Relaxed structures from a DFT study of Sn on In's site in free-standing monolayer InSe

They can include metastable forms and reference structures, such as a clean host or a free molecule. Learned potentials proposed many of the starting structures, and made any amorphous part.

A slab (In71Se72Sn, charge +2, net moment 1 μB), relaxed in r2SCAN+rVV10:
144
Lattice="24.0428 0 0 -12.0214 20.8217 0 0 0 21" pbc="T T F"
Se 4.02 2.321 7.801
Se 8.011 2.307 7.845
Se 16.029 2.307 7.844
Se 20.019 2.321 7.801
Se -0.001 2.358 7.836
Se -2.01 5.794 7.821
Se 2.007 5.794 7.821
Se 6.003 5.785 7.844
Se 18.035 5.785 7.841
Se -4.016 9.25 7.842
Se 4.013 9.251 7.838
Se 16.033 9.257 7.846
Se -6.019 12.719 7.842
Se 6.015 12.72 7.839
Se 10.013 12.728 7.844
Se 14.027 12.726 7.841
Se -8.009 16.185 7.822
Se 8.005 16.185 7.822
Se 12.02 16.176 7.802
Se -9.98 19.642 7.837
Se 9.979 19.642 7.838
Se -5.999 19.663 7.821
Se -2.003 19.671 7.838
Se 2.002 19.67 7.838
Se 5.998 19.662 7.822
Se 12.021 2.304 7.855
Se 10.009 5.779 7.895
Se 14.033 5.779 7.889
Se 0 9.248 7.854
Se 8.006 9.259 7.854
Se 12.021 9.264 7.887
Se -2.012 12.72 7.889
Se 2.011 12.719 7.882
Se -4.013 16.197 7.856
Se -0.001 16.204 7.883
Se 4.01 16.196 7.852
In -0.001 0 8.911
In 4.048 0.025 9.087
In 19.992 0.025 9.088
In 10.014 3.444 9.127
In 14.028 3.447 9.127
In 2.045 3.493 9.087
In 6.014 3.472 9.113
In 18.025 3.474 9.113
In 21.994 3.492 9.087
In -4.009 6.942 9.12
In -0.001 6.927 9.109
In 4.004 6.946 9.12
In 12.024 6.943 9.125
In 7.989 6.951 9.126
In 16.05 6.952 9.126
In -6.01 10.411 9.128
In -2.013 10.386 9.123
In 2.012 10.389 9.123
In 6.001 10.416 9.129
In 9.999 10.425 9.127
In 14.045 10.424 9.127
In -8.015 13.879 9.12
In -4.033 13.884 9.123
In 0.003 13.882 9.121
In 4.03 13.884 9.124
In 8.009 13.879 9.121
In 12.021 13.873 9.113
In 10.018 17.301 9.087
In 14.021 17.302 9.088
In -6.024 17.357 9.11
In -2.018 17.37 9.124
In 2.018 17.37 9.124
In 6.018 17.355 9.11
In -4.004 20.816 9.121
In 0 20.81 9.129
In 4.003 20.817 9.121
Sn -0.001 0 11.792
In 4.05 0.037 11.867
In 19.991 0.037 11.867
In 10.013 3.443 11.915
In 14.029 3.446 11.915
In 2.057 3.488 11.866
In 6.015 3.473 11.903
In 18.025 3.475 11.903
In 21.983 3.487 11.867
In -4.005 6.935 11.909
In -0.001 6.922 11.894
In 4 6.939 11.909
In 12.024 6.943 11.92
In 7.988 6.951 11.915
In 16.052 6.952 11.914
In -6.009 10.412 11.915
In -2.013 10.383 11.911
In 2.012 10.387 11.911
In 6.001 10.416 11.915
In 9.999 10.426 11.915
In 14.046 10.425 11.914
In -8.019 13.885 11.909
In -4.035 13.886 11.911
In 0.003 13.882 11.916
In 4.032 13.886 11.911
In 8.013 13.886 11.91
In 12.021 13.872 11.903
In 10.028 17.293 11.867
In 14.011 17.295 11.868
In -6.028 17.36 11.895
In -2.02 17.371 11.911
In 2.02 17.37 11.911
In 6.022 17.358 11.895
In -4.012 20.816 11.91
In 0 20.809 11.916
In 4.01 20.818 11.91
Se -0.001 2.256 13.079
Se 10.007 5.778 13.148
Se -2.013 12.718 13.146
Se -10.069 19.694 13.079
Se 10.067 19.693 13.078
Se 4.005 2.313 13.187
Se 8.001 2.306 13.187
Se 12.021 2.304 13.188
Se 16.039 2.307 13.187
Se 20.034 2.313 13.186
Se -1.995 5.76 13.182
Se 1.993 5.76 13.183
Se 5.998 5.777 13.187
Se 14.036 5.778 13.154
Se 18.041 5.777 13.19
Se -4.011 9.242 13.194
Se 0 9.233 13.171
Se 4.008 9.243 13.198
Se 8.006 9.259 13.189
Se 12.021 9.267 13.155
Se 16.033 9.257 13.196
Se -6.024 12.727 13.194
Se 2.013 12.718 13.153
Se 6.02 12.728 13.198
Se 10.017 12.736 13.188
Se 14.023 12.735 13.19
Se -8.031 16.214 13.183
Se -4.026 16.205 13.171
Se -0.001 16.206 13.153
Se 4.022 16.203 13.174
Se 8.027 16.214 13.183
Se 12.019 16.193 13.187
Se -6.036 19.668 13.184
Se -2.013 19.671 13.199
Se 2.012 19.671 13.199
Se 6.034 19.667 13.183

A slab (In71Se72Sn, charge +1), relaxed in r2SCAN+rVV10:
144
Lattice="24.0428 0 0 -12.0214 20.8217 0 0 0 21" pbc="T T F"
Se 4.026 2.323 7.808
Se 8.023 2.314 7.847
Se 16.021 2.313 7.848
Se 20.018 2.325 7.807
Se 0 2.36 7.844
Se -2.008 5.8 7.829
Se 2.009 5.801 7.828
Se 6.015 5.791 7.848
Se 18.029 5.791 7.848
Se -4.008 9.259 7.848
Se 0 9.259 7.845
Se 4.009 9.259 7.848
Se 8.014 9.255 7.85
Se 16.03 9.255 7.85
Se -6.007 12.722 7.848
Se -2.002 12.725 7.846
Se 2.003 12.725 7.846
Se 6.008 12.722 7.848
Se 10.014 12.718 7.848
Se 14.029 12.719 7.847
Se -8.004 16.185 7.831
Se -4.002 16.192 7.844
Se 0 16.194 7.847
Se 4.003 16.193 7.844
Se 8.002 16.183 7.829
Se 12.021 16.174 7.809
Se -9.979 19.643 7.844
Se 9.979 19.643 7.846
Se -5.994 19.661 7.829
Se -1.999 19.664 7.848
Se 1.999 19.664 7.848
Se 5.995 19.66 7.83
Se 12.022 2.313 7.851
Se 10.02 5.785 7.851
Se 14.024 5.785 7.85
Se 12.022 9.253 7.851
In 0.001 0.002 8.916
In 4.054 0.024 9.091
In 8.028 0.002 9.121
In 12.022 0.003 9.129
In 16.015 0.001 9.122
In 19.988 0.027 9.09
In 2.051 3.5 9.089
In 6.028 3.48 9.114
In 10.025 3.475 9.128
In 14.019 3.475 9.128
In 18.016 3.48 9.114
In 21.992 3.499 9.091
In 8.022 6.945 9.127
In 12.022 6.941 9.129
In 16.022 6.945 9.128
In -4.014 6.953 9.122
In 0 6.95 9.112
In 4.015 6.952 9.121
In -6.012 10.41 9.129
In -2.004 10.416 9.124
In 2.005 10.416 9.124
In 6.013 10.41 9.128
In 10.018 10.403 9.128
In 14.025 10.404 9.128
In -8.008 13.87 9.122
In -4.003 13.879 9.124
In 0 13.881 9.124
In 4.004 13.879 9.124
In 8.009 13.869 9.122
In 12.022 13.861 9.116
In -6.002 17.347 9.111
In -2 17.35 9.124
In 6.002 17.346 9.113
In 10.016 17.297 9.09
In 14.025 17.298 9.093
In 2 17.35 9.124
Sn 0.002 -0.001 11.797
In 4.06 0.039 11.868
In 8.021 0.002 11.909
In 12.023 0.002 11.915
In 16.024 0.002 11.91
In 19.987 0.04 11.868
In 2.061 3.494 11.867
In 6.03 3.481 11.903
In 10.024 3.474 11.914
In 14.02 3.474 11.914
In 18.015 3.481 11.903
In 21.984 3.493 11.869
In -4.01 6.945 11.909
In 0.001 6.944 11.896
In 4.011 6.945 11.909
In 8.021 6.945 11.913
In 12.022 6.941 11.916
In 16.023 6.945 11.913
In -6.011 10.41 11.915
In -2.003 10.413 11.909
In 2.004 10.413 11.909
In 6.013 10.41 11.915
In 10.018 10.404 11.914
In 14.026 10.405 11.914
In -8.013 13.876 11.909
In -4.004 13.88 11.909
In 0 13.881 11.91
In 4.005 13.88 11.909
In 8.013 13.876 11.91
In 12.023 13.862 11.905
In -6.006 17.349 11.895
In 6.008 17.349 11.897
In 10.026 17.291 11.869
In 14.016 17.293 11.871
In -2.001 17.35 11.909
In 2.002 17.351 11.909
Se 0.001 2.258 13.077
Se -10.063 19.695 13.08
Se 10.066 19.694 13.077
Se 4.012 2.317 13.183
Se 8.013 2.313 13.185
Se 12.022 2.313 13.193
Se 16.031 2.313 13.185
Se 20.032 2.317 13.185
Se -1.994 5.767 13.177
Se 1.995 5.767 13.177
Se 6.01 5.784 13.184
Se 10.018 5.784 13.192
Se 14.026 5.784 13.193
Se 18.034 5.784 13.184
Se 0.001 9.246 13.181
Se -4.003 9.251 13.188
Se 4.004 9.251 13.187
Se 8.014 9.255 13.193
Se 12.022 9.255 13.192
Se 16.03 9.255 13.193
Se -6.011 12.729 13.188
Se -2.003 12.724 13.187
Se 2.004 12.724 13.187
Se 6.012 12.729 13.187
Se 10.018 12.726 13.185
Se 14.026 12.726 13.186
Se -8.024 16.211 13.177
Se -4.014 16.199 13.182
Se 0 16.195 13.187
Se 4.014 16.199 13.182
Se 8.024 16.211 13.179
Se 12.021 16.191 13.185
Se -6.028 19.665 13.178
Se -2.007 19.664 13.188
Se 2.009 19.664 13.188
Se 6.031 19.665 13.177

A slab (In71Se72Sn, net moment 1 μB), relaxed in r2SCAN+rVV10:
144
Lattice="24.0428 0 0 -12.0214 20.8217 0 0 0 21" pbc="T T F"
Se 9.879 19.59 7.619
Se 7.986 16.156 7.829
Se 12.039 16.183 7.847
Se 5.965 19.663 7.835
Se -0.003 2.305 7.913
Se 7.995 2.313 7.931
Se 12.006 2.314 7.905
Se 16.015 2.32 7.875
Se 20.038 2.339 7.863
Se -1.999 5.783 7.914
Se 5.999 5.768 7.932
Se 10.006 5.778 7.911
Se 14.017 5.785 7.892
Se 18.029 5.792 7.882
Se 0.002 9.244 7.912
Se 4 9.235 7.915
Se 8.005 9.24 7.904
Se 12.017 9.246 7.89
Se -4.002 9.255 7.892
Se 16.029 9.253 7.887
Se -6.002 12.72 7.887
Se -2.002 12.722 7.899
Se 1.998 12.713 7.896
Se 6 12.703 7.884
Se 10.014 12.709 7.868
Se 14.031 12.715 7.873
Se -8.001 16.187 7.892
Se -4.007 16.197 7.904
Se -0.009 16.193 7.895
Se 3.986 16.182 7.862
Se -9.994 19.653 7.867
Se -6.03 19.674 7.94
Se -2.018 19.668 7.911
Se 1.983 19.667 7.885
Se 3.983 2.305 7.973
Se 1.996 5.751 7.955
In 9.996 17.366 9.036
In 11.876 20.695 9.007
In 8.016 20.798 9.045
In 16.014 0.003 9.146
In 18.024 3.473 9.145
In 8.009 13.867 9.142
In 12.019 13.873 9.132
In -10.016 17.349 9.142
In 6.001 17.345 9.107
In 8.006 -0.002 9.202
In 12.013 -0.001 9.179
In 5.999 3.464 9.222
In 10.008 3.468 9.192
In 14.018 3.471 9.166
In 22.039 3.461 9.177
In -0.003 6.938 9.201
In 3.998 6.93 9.207
In 8.006 6.934 9.192
In 12.016 6.938 9.174
In 16.025 6.941 9.163
In 20.031 6.943 9.168
In -6.009 10.408 9.163
In -2.003 10.409 9.177
In 2.002 10.407 9.185
In 6.004 10.402 9.178
In 10.014 10.405 9.163
In 14.023 10.407 9.159
In -4.006 13.879 9.172
In 0.001 13.88 9.172
In 4.005 13.878 9.156
In 16.032 13.87 9.157
In -6.01 17.347 9.185
In -2.005 17.351 9.18
In 2.001 17.351 9.156
In -8.049 20.806 9.227
In 1.969 3.438 9.251
In 20.102 0.025 11.834
In 10.071 17.405 11.825
In 16.061 0.009 11.93
Sn 0.228 0.149 11.936
In 18.025 3.478 11.928
In 16.025 6.942 11.948
In -6.01 10.413 11.948
In 10.018 10.413 11.948
In 14.023 10.41 11.944
In -8.004 13.867 11.941
In 4.023 13.897 11.941
In 8.038 13.909 11.926
In 12.023 13.874 11.916
In -9.996 17.324 11.93
In 2.024 17.358 11.941
In 6.034 17.365 11.89
In 8.032 -0.001 11.986
In 12.042 0 11.964
In -2.014 3.507 11.966
In 1.978 3.494 12.041
In 6.002 3.466 12.007
In 10.015 3.469 11.978
In 14.025 3.471 11.952
In 8.011 6.94 11.978
In 12.019 6.94 11.959
In -4.016 6.96 11.952
In -0.001 6.959 11.985
In 4.014 6.958 11.991
In -2.001 10.419 11.962
In 2.012 10.423 11.97
In 6.021 10.43 11.963
In -4 13.881 11.957
In 0.011 13.889 11.956
In -5.998 17.342 11.969
In -1.99 17.353 11.965
In -8.004 20.797 12.018
Se 8.075 16.259 13.146
Se 6.093 19.684 13.149
Se 10.166 19.753 13.083
Se 12.029 2.314 13.239
Se 16.036 2.315 13.216
Se 20.027 2.296 13.182
Se -2.022 5.813 13.245
Se 10.021 5.786 13.247
Se 14.026 5.784 13.228
Se 18.029 5.782 13.22
Se -4.011 9.266 13.234
Se 0.003 9.277 13.249
Se 8.019 9.263 13.237
Se 12.021 9.259 13.225
Se 16.027 9.256 13.221
Se -6.006 12.721 13.229
Se -1.993 12.734 13.234
Se 2.023 12.745 13.23
Se 10.025 12.735 13.209
Se 14.02 12.728 13.211
Se 6.037 12.76 13.216
Se -8.006 16.173 13.226
Se -3.991 16.19 13.241
Se 0.025 16.203 13.229
Se 4.046 16.218 13.202
Se 12.005 16.203 13.163
Se -1.977 19.663 13.248
Se 2.043 19.67 13.218
Se 3.991 2.301 13.279
Se 8.018 2.311 13.266
Se 2.006 5.823 13.28
Se 6.011 5.788 13.268
Se 4.02 9.281 13.251
Se -9.961 19.57 13.332
Se -5.983 19.648 13.265
Se -0.054 2.432 13.381

A slab (In71Se72Sn, charge -1), relaxed in r2SCAN+rVV10:
144
Lattice="24.0428 0 0 -12.0214 20.8217 0 0 0 21" pbc="T T F"
Se -9.854 19.604 7.395
Se 9.839 19.599 7.369
Se -7.955 16.133 7.618
Se 7.951 16.132 7.613
Se 12.021 16.186 7.605
Se 7.993 2.321 7.749
Se 12.017 2.316 7.746
Se 16.04 2.322 7.743
Se 10.007 5.777 7.741
Se 14.028 5.778 7.738
Se 7.998 9.231 7.724
Se 12.018 9.236 7.706
Se 16.039 9.232 7.721
Se -5.983 12.68 7.695
Se -1.993 12.687 7.732
Se 1.991 12.687 7.733
Se 5.98 12.68 7.697
Se 10.003 12.699 7.658
Se 14.035 12.7 7.657
Se -3.98 16.175 7.69
Se -0.002 16.18 7.718
Se 3.975 16.174 7.687
Se -5.979 19.671 7.701
Se -1.997 19.667 7.723
Se 1.991 19.668 7.722
Se 5.97 19.671 7.692
Se 3.941 2.35 7.836
Se 20.092 2.354 7.823
Se 5.99 5.766 7.765
Se 18.045 5.77 7.759
Se -3.982 9.201 7.755
Se -0.002 9.193 7.788
Se 3.978 9.2 7.759
Se -1.97 5.673 7.894
Se 1.964 5.67 7.896
Se -0.006 2.079 7.954
In -9.976 17.393 8.798
In 9.972 17.398 8.788
In -8.001 13.86 8.936
In 7.998 13.861 8.937
In 12.019 13.888 8.896
In -6.007 17.336 8.932
In 6.004 17.337 8.926
In 12.003 20.256 8.948
In -8.072 20.765 8.919
In 8.066 20.767 8.9
In 10.004 3.465 9.019
In 14.031 3.465 9.016
In 18.047 3.46 9.046
In 7.998 6.928 9.019
In 12.018 6.935 9.002
In 16.038 6.929 9.015
In -5.993 10.382 8.994
In -1.998 10.383 9.034
In 1.994 10.383 9.035
In 5.988 10.382 8.997
In 10.012 10.408 8.968
In 14.025 10.408 8.966
In -4.003 13.867 8.977
In -0.001 13.868 9
In 3.999 13.868 8.977
In -2.003 17.347 8.986
In 2.001 17.347 8.985
In -4.006 20.817 9.004
In -0.003 20.817 9.01
In 4.001 20.819 8.999
In 5.987 3.457 9.055
In -0.002 6.905 9.131
In 3.981 6.891 9.064
In 20.054 6.894 9.059
In -1.912 3.343 9.221
In 1.899 3.341 9.228
In -10.04 17.434 11.586
In 10.05 17.454 11.576
In 3.96 0.003 11.718
In 20.089 0.013 11.699
In -8.029 13.912 11.719
In 8.031 13.922 11.72
In 12.019 13.905 11.676
In -6.03 17.355 11.717
In 6.033 17.359 11.711
In 8.003 0.007 11.785
In 12.022 0 11.795
In 16.043 0.01 11.781
Sn 0.038 0.33 11.788
In 5.988 3.475 11.836
In 10.007 3.469 11.803
In 14.029 3.47 11.801
In 18.045 3.478 11.826
In 8.007 6.943 11.804
In 12.018 6.946 11.785
In 16.028 6.944 11.8
In -4.021 6.971 11.839
In 4.014 6.97 11.843
In -6.02 10.434 11.777
In -2.009 10.427 11.819
In 2.006 10.428 11.821
In 6.018 10.438 11.78
In 10.018 10.429 11.752
In 14.019 10.428 11.75
In -4.018 13.897 11.762
In 0 13.894 11.784
In 4.018 13.9 11.762
In -2.01 17.36 11.771
In 2.013 17.361 11.77
In -0.003 6.973 11.914
In -1.903 3.492 12.032
In 1.891 3.491 12.039
Se 8.075 16.251 12.944
Se 12.018 16.251 12.868
Se 8.026 9.277 13.049
Se 12.019 9.273 13.036
Se 16.013 9.277 13.046
Se -6.038 12.76 13.027
Se 6.039 12.766 13.027
Se 10.033 12.757 12.993
Se 14.006 12.757 12.992
Se -8.066 16.235 12.951
Se -4.03 16.212 13.026
Se 0.002 16.213 13.047
Se 4.034 16.217 13.024
Se -10.066 19.668 12.993
Se -6.047 19.662 13
Se 6.058 19.669 12.989
Se 10.095 19.704 12.965
Se 4.011 2.271 13.093
Se 8.013 2.309 13.085
Se 12.019 2.314 13.07
Se 16.024 2.311 13.081
Se 20.02 2.273 13.082
Se 6.022 5.795 13.109
Se 10.021 5.791 13.071
Se 14.017 5.791 13.068
Se 18.014 5.796 13.103
Se -4.035 9.303 13.09
Se -0.002 9.322 13.131
Se 4.031 9.305 13.092
Se -2.016 12.76 13.06
Se 2.016 12.762 13.061
Se -2.01 19.665 13.059
Se 2.015 19.666 13.057
Se -2.049 5.881 13.179
Se 2.041 5.882 13.184
Se -0.011 2.657 13.631

A slab (In71Se72Sn, charge -2, net moment 1 μB), relaxed in r2SCAN+rVV10:
144
Lattice="24.0428 0 0 -12.0214 20.8217 0 0 0 21" pbc="T T F"
Se 9.826 19.591 7.351
Se -9.879 19.616 7.477
Se 7.945 16.125 7.632
Se 12.025 16.188 7.641
Se 12.013 9.237 7.744
Se -5.984 12.682 7.729
Se 5.981 12.677 7.737
Se 10.002 12.699 7.693
Se 14.033 12.702 7.692
Se -7.953 16.136 7.659
Se -3.983 16.177 7.731
Se 3.972 16.172 7.714
Se 5.961 19.673 7.712
Se 7.983 2.32 7.797
Se 12.007 2.317 7.782
Se 16.03 2.324 7.766
Se 20.081 2.36 7.838
Se 5.982 5.761 7.818
Se 9.999 5.776 7.784
Se 14.02 5.78 7.773
Se 18.04 5.775 7.786
Se -3.984 9.203 7.786
Se -0.001 9.191 7.827
Se 3.977 9.192 7.806
Se 7.994 9.228 7.767
Se 16.034 9.236 7.754
Se -1.993 12.688 7.768
Se 1.991 12.684 7.769
Se -0.004 16.18 7.753
Se -5.994 19.676 7.762
Se -2.004 19.669 7.766
Se 1.986 19.669 7.754
Se 3.933 2.339 7.898
Se -1.972 5.678 7.922
Se 1.96 5.661 7.941
Se -0.016 2.072 7.991
In -9.976 17.385 8.847
In 9.963 17.404 8.801
In 12.016 13.889 8.932
In 6.002 17.338 8.946
In 8.069 20.765 8.9
In 16.019 0.001 9.027
In 14.024 3.466 9.048
In 12.012 6.936 9.041
In 16.032 6.931 9.047
In -5.996 10.383 9.026
In 5.987 10.381 9.041
In 10.008 10.409 9.008
In 14.022 10.41 9.003
In -8.002 13.858 8.972
In -4.003 13.867 9.014
In 0 13.868 9.036
In 3.999 13.869 9.011
In 7.998 13.865 8.972
In -6.007 17.335 8.981
In -2.004 17.347 9.027
In 2.001 17.347 9.017
In 11.95 20.249 8.99
In -8.082 20.764 8.999
In -0.005 20.819 9.048
In 5.98 3.454 9.111
In 9.997 3.464 9.062
In 18.037 3.461 9.067
In 3.973 6.886 9.115
In 7.992 6.926 9.066
In 20.049 6.896 9.089
In -2 10.383 9.069
In 1.993 10.383 9.076
In -4.01 20.818 9.054
In -1.925 3.347 9.238
In -0.004 6.903 9.17
In 1.885 3.331 9.277
In -10.025 17.418 11.638
In 10.074 17.499 11.591
In 20.119 0.025 11.704
In 12.018 13.907 11.716
In 6.043 17.367 11.733
In 8.016 0.004 11.838
In 12.033 -0.001 11.837
In 16.057 0.013 11.812
Sn 0.169 0.335 11.82
In 14.025 3.471 11.837
In 12.014 6.948 11.828
In 16.025 6.947 11.835
In -6.021 10.429 11.813
In 6.02 10.443 11.828
In 10.015 10.433 11.796
In 14.017 10.431 11.791
In -8.023 13.901 11.758
In -4.013 13.892 11.803
In 0.005 13.893 11.824
In 4.023 13.905 11.8
In 8.041 13.94 11.758
In -6.02 17.349 11.77
In -2.003 17.358 11.815
In 2.022 17.362 11.805
In -8.043 20.807 11.802
In 5.981 3.469 11.894
In 10.003 3.469 11.851
In 18.035 3.482 11.851
In 8.002 6.944 11.855
In -4.026 6.97 11.87
In 4.01 6.967 11.897
In -2.008 10.425 11.857
In 2.007 10.429 11.865
In -0.004 6.97 11.956
In -1.926 3.495 12.05
In 1.885 3.491 12.088
Se 12.01 16.257 12.899
Se 10.032 12.763 13.036
Se 14.006 12.76 13.033
Se -8.055 16.218 13
Se 8.099 16.282 12.963
Se 6.088 19.679 13.003
Se 10.158 19.768 12.963
Se 8.012 2.307 13.138
Se 12.02 2.313 13.112
Se 16.023 2.313 13.114
Se 20.008 2.274 13.104
Se 10.019 5.792 13.118
Se 14.015 5.792 13.107
Se 18.011 5.796 13.136
Se -4.034 9.298 13.126
Se 4.032 9.306 13.138
Se 8.025 9.279 13.098
Se 12.017 9.276 13.078
Se 16.011 9.277 13.085
Se -6.033 12.752 13.067
Se -2.011 12.757 13.101
Se 2.023 12.764 13.102
Se 6.049 12.779 13.065
Se -4.018 16.205 13.074
Se 0.013 16.212 13.087
Se 4.049 16.225 13.057
Se -10.021 19.621 13.092
Se -6.019 19.65 13.067
Se -1.996 19.662 13.107
Se 2.033 19.669 13.093
Se 3.999 2.267 13.154
Se 6.017 5.793 13.163
Se -2.055 5.875 13.212
Se 2.032 5.881 13.241
Se -0.003 9.319 13.172
Se -0.045 2.624 13.649

A slab (In71Se72Sn, charge -2, net moment 1 μB), relaxed in r2SCAN+rVV10:
144
Lattice="24.0428 0 0 -12.0214 20.8217 0 0 0 21" pbc="T T F"
Se -9.855 19.609 7.384
Se 9.847 19.603 7.359
Se 10.005 12.703 7.649
Se 14.037 12.703 7.648
Se -7.948 16.133 7.604
Se 7.948 16.131 7.599
Se 12.023 16.19 7.594
Se 7.994 2.325 7.745
Se 12.019 2.32 7.741
Se 16.044 2.326 7.739
Se 10.008 5.78 7.737
Se 14.031 5.781 7.735
Se 7.999 9.233 7.719
Se 12.02 9.239 7.699
Se 16.042 9.234 7.716
Se -5.981 12.681 7.689
Se -1.991 12.686 7.729
Se 1.992 12.686 7.73
Se 5.981 12.68 7.692
Se -3.977 16.177 7.683
Se 0 16.181 7.713
Se 3.976 16.176 7.68
Se -5.978 19.677 7.698
Se -1.996 19.671 7.72
Se 1.994 19.671 7.718
Se 5.973 19.676 7.688
Se 3.941 2.353 7.839
Se 20.098 2.357 7.827
Se 5.99 5.769 7.765
Se 18.051 5.772 7.759
Se -3.978 9.199 7.755
Se 0.001 9.191 7.79
Se 3.978 9.196 7.76
Se -1.965 5.668 7.902
Se 1.964 5.664 7.905
Se -0.002 2.072 7.953
In -9.97 17.393 8.783
In 9.969 17.397 8.774
In -7.999 13.862 8.927
In 8 13.864 8.928
In 12.021 13.892 8.887
In -6.004 17.338 8.924
In 6.004 17.339 8.918
In 12.008 20.247 8.946
In -8.072 20.767 8.916
In 8.072 20.767 8.896
In 8.018 0.001 9.002
In 12.021 0 9.007
In 16.024 0.002 8.996
In 10.006 3.467 9.015
In 14.034 3.468 9.012
In 18.049 3.461 9.046
In 7.999 6.931 9.017
In 12.02 6.939 8.998
In 16.041 6.931 9.013
In -5.99 10.384 8.991
In -1.996 10.383 9.035
In 1.996 10.383 9.036
In 5.99 10.383 8.995
In 10.013 10.411 8.961
In 14.028 10.411 8.96
In -4 13.869 8.972
In 0.001 13.87 8.997
In 4.001 13.87 8.972
In -2.001 17.349 8.982
In 2.002 17.349 8.98
In 5.99 3.46 9.055
In 0 6.906 9.139
In 3.982 6.891 9.068
In 20.058 6.893 9.062
In -1.904 3.338 9.228
In 1.897 3.334 9.236
In -10.044 17.449 11.573
In 10.055 17.465 11.564
In 3.962 0.005 11.719
In 20.092 0.013 11.699
In 10.02 10.434 11.75
In 14.021 10.433 11.748
In -8.03 13.919 11.713
In 8.034 13.926 11.714
In 12.021 13.909 11.67
In -6.028 17.358 11.712
In 6.034 17.362 11.706
In 8.005 0.011 11.787
In 12.024 0.002 11.795
In 16.045 0.012 11.781
Sn 0.032 0.342 11.78
In 5.991 3.478 11.839
In 10.01 3.473 11.804
In 14.031 3.473 11.801
In 18.047 3.481 11.83
In 8.009 6.948 11.806
In 16.032 6.948 11.802
In -4.019 6.972 11.844
In 4.018 6.971 11.85
In 12.02 6.95 11.785
In -6.02 10.437 11.777
In -2.007 10.429 11.823
In 2.008 10.43 11.825
In 6.021 10.44 11.781
In -4.017 13.9 11.761
In 0.002 13.896 11.785
In 4.02 13.903 11.761
In -2.01 17.363 11.77
In 2.014 17.364 11.768
In 0 6.974 11.924
In -1.9 3.491 12.042
In 1.894 3.491 12.049
Se -8.073 16.246 12.941
Se 8.083 16.258 12.935
Se 12.02 16.258 12.856
Se 12.021 9.279 13.034
Se 16.013 9.281 13.048
Se -6.04 12.766 13.024
Se 6.044 12.771 13.024
Se 10.035 12.764 12.99
Se 14.008 12.763 12.989
Se -4.03 16.216 13.025
Se 0.003 16.216 13.047
Se 4.037 16.221 13.022
Se -10.074 19.682 12.989
Se -6.046 19.663 13
Se 6.06 19.67 12.987
Se 10.101 19.71 12.965
Se 4.015 2.27 13.096
Se 8.016 2.311 13.087
Se 12.022 2.317 13.071
Se 16.026 2.313 13.082
Se 20.022 2.272 13.086
Se 6.025 5.797 13.115
Se 10.024 5.794 13.072
Se 14.019 5.795 13.069
Se 18.016 5.798 13.109
Se -4.034 9.306 13.093
Se 0 9.324 13.138
Se 4.035 9.307 13.096
Se 8.029 9.281 13.051
Se -2.016 12.764 13.062
Se 2.019 12.765 13.063
Se -2.01 19.668 13.06
Se 2.018 19.669 13.058
Se -2.047 5.881 13.188
Se 2.044 5.883 13.194
Se -0.008 2.642 13.641
